Relaxed surfaces of HfGeO4 (I41/a)

Miller indices refer to the conventional cell with roughly a = 4.9 Å, c = 10.5 Å. A slab's termination, or an adsorbate's site, needn't be the most stable one. Unless it was free, the lattice is the bulk crystal's, which may come from another functional.

A (001) slab with H2O added as an adsorbate (Ge8H2Hf8O33), relaxed in r2SCAN with the first 24 atoms held:
51
Lattice="4.8542 4.8542 0 -4.8542 4.8542 0 0 0 24.6102" pbc="T T F"
O 1.05 2.454 6.222
O -1.05 4.827 6.222
O 3.804 4.827 6.222
O 1.05 7.308 6.222
Ge 0 1.214 6.935
Ge 0 6.068 6.935
Hf -2.427 3.641 7.188
Hf 2.427 3.641 7.188
O -1.239 2.101 7.886
O -3.616 5.18 7.886
O 1.239 5.18 7.886
O -1.239 6.955 7.886
O 1.334 2.799 8.923
O -1.334 4.483 8.923
O 3.521 4.483 8.923
O 1.334 7.653 8.923
Ge 0 3.641 9.725
Hf -2.427 6.068 9.738
Hf 2.427 6.068 9.738
Ge 0 8.495 9.725
O -0.838 2.328 10.573
O -4.016 4.953 10.573
O 0.838 4.953 10.573
O -0.838 7.182 10.573
O 1.584 2.335 11.52
O 3.263 4.952 11.534
O 1.589 7.185 11.532
O -1.59 4.957 11.551
Hf 0 1.223 12.367
Ge -2.421 3.635 12.391
Ge 2.413 3.645 12.376
Hf 0.006 6.066 12.377
O -1.094 2.795 13.201
O -3.752 4.488 13.196
O 1.097 4.484 13.208
O -1.118 7.648 13.191
O 1.189 2.09 14.176
O 3.675 5.2 14.201
O 1.138 6.967 14.17
O -1.171 5.161 14.275
Hf -0.026 8.507 14.897
Hf 0.04 3.602 15.005
Ge -2.435 6.056 15.132
Ge 2.406 6.104 15.105
O -1.483 2.488 15.864
O -3.539 4.879 15.91
O 1.414 4.904 15.885
O -1.43 7.333 15.898
O 0.816 2.76 16.984
H 0.657 1.819 17.149
H 1.765 2.952 17.083

A (001) slab with H2O added as an adsorbate (Ge8H2Hf8O33), relaxed in r2SCAN with the first 24 atoms held:
51
Lattice="4.8542 4.8542 0 -4.8542 4.8542 0 0 0 24.6102" pbc="T T F"
O 1.05 2.454 6.222
O -1.05 4.827 6.222
O 3.804 4.827 6.222
O 1.05 7.308 6.222
Ge 0 1.214 6.935
Ge 0 6.068 6.935
Hf -2.427 3.641 7.188
Hf 2.427 3.641 7.188
O -1.239 2.101 7.886
O -3.616 5.18 7.886
O 1.239 5.18 7.886
O -1.239 6.955 7.886
O 1.334 2.799 8.923
O -1.334 4.483 8.923
O 3.521 4.483 8.923
O 1.334 7.653 8.923
Ge 0 3.641 9.725
Hf -2.427 6.068 9.738
Hf 2.427 6.068 9.738
Ge 0 8.495 9.725
O -0.838 2.328 10.573
O -4.016 4.953 10.573
O 0.838 4.953 10.573
O -0.838 7.182 10.573
O 1.583 2.334 11.524
O -1.588 4.953 11.55
O 3.262 4.953 11.535
O 1.591 7.183 11.529
Hf 0.003 1.216 12.366
Ge -2.424 3.635 12.39
Ge 2.418 3.642 12.378
Hf 0.003 6.068 12.377
O -1.097 2.792 13.204
O -3.761 4.483 13.182
O 1.099 4.48 13.21
O -1.111 7.647 13.184
O 1.192 2.083 14.197
O 3.67 5.194 14.207
O 1.153 6.957 14.161
O -1.184 5.163 14.28
Hf -0.015 8.499 14.897
Hf 0.024 3.605 14.966
Ge 2.407 6.098 15.106
Ge -2.441 6.062 15.186
O -1.479 2.474 15.886
O -3.507 4.82 15.894
O 1.401 4.91 15.907
O -1.383 7.321 15.89
O 0.809 2.751 16.95
H 1.331 3.473 17.332
H 0.086 2.461 17.517

A (001) slab with NH3 added as an adsorbate (Ge8H3Hf8NO32), relaxed in r2SCAN with the first 24 atoms held:
52
Lattice="4.8542 4.8542 0 -4.8542 4.8542 0 0 0 24.6102" pbc="T T F"
O 1.05 2.454 6.222
O -1.05 4.827 6.222
O 3.804 4.827 6.222
O 1.05 7.308 6.222
Ge 0 1.214 6.935
Ge 0 6.068 6.935
Hf -2.427 3.641 7.188
Hf 2.427 3.641 7.188
O -1.239 2.101 7.886
O -3.616 5.18 7.886
O 1.239 5.18 7.886
O -1.239 6.955 7.886
O 1.334 2.799 8.923
O -1.334 4.483 8.923
O 3.521 4.483 8.923
O 1.334 7.653 8.923
Ge 0 3.641 9.725
Hf -2.427 6.068 9.738
Hf 2.427 6.068 9.738
Ge 0 8.495 9.725
O -0.838 2.328 10.573
O -4.016 4.953 10.573
O 0.838 4.953 10.573
O -0.838 7.182 10.573
O 1.589 2.329 11.549
O -1.584 4.949 11.525
O 3.265 4.949 11.528
O 1.59 7.182 11.535
Hf -0.007 1.218 12.378
Ge -2.414 3.637 12.374
Ge 2.421 3.648 12.392
Hf 0.001 6.06 12.366
O -1.103 2.801 13.212
O -3.736 4.487 13.189
O 1.096 4.495 13.201
O -1.102 7.644 13.193
O 3.72 5.171 14.148
O -1.191 5.196 14.201
O 1.183 6.937 14.218
O 1.168 2.128 14.265
Hf 0.023 8.488 14.894
Hf -0.044 3.687 15.009
Ge 2.462 6.027 15.101
Ge -2.43 6.091 15.137
O -1.388 2.353 15.899
O -3.449 4.822 15.895
O 1.523 4.773 15.865
O -1.332 7.277 15.908
N -0.75 4.525 17.109
H -0.594 5.524 17.213
H -1.729 4.304 17.269
H -0.19 4.053 17.809
